Relaxed structures: Pt3In2 with Au on 4 of 12 Pt sites and Zn on 2 of 8 In sites

The cell and atoms relaxed within their starting symmetry. The learned potential PET-MAD chose the sites of any additives.

The crystal (Au4In6Pt8Zn2), relaxed in r2SCAN:
{"group": "Pm", "cell": {"a": 5.548, "b": 13.922, "c": 5.631, "beta": 119.44}, "sites": [["Au", "2c", 0.16, 0.1585, 0.8402], ["Au", "2c", 0.3357, 0.3656, 0.1586], ["In", "1a", 0.3497, 0, 0.6538], ["In", "1a", 0.9776, 0, 0.0215], ["In", "2c", 0.338, 0.3398, 0.6589], ["In", "2c", 0.6603, 0.1822, 0.3386], ["Pt", "2c", 0.1595, 0.1594, 0.3369], ["Pt", "2c", 0.6633, 0.1627, 0.8399], ["Pt", "2c", 0.8396, 0.3468, 0.1608], ["Pt", "2c", 0.8401, 0.3516, 0.6649], ["Zn", "1b", 0.7553, 0.5, 0.3655], ["Zn", "1b", 0.9241, 0.5, 0.9619]]}
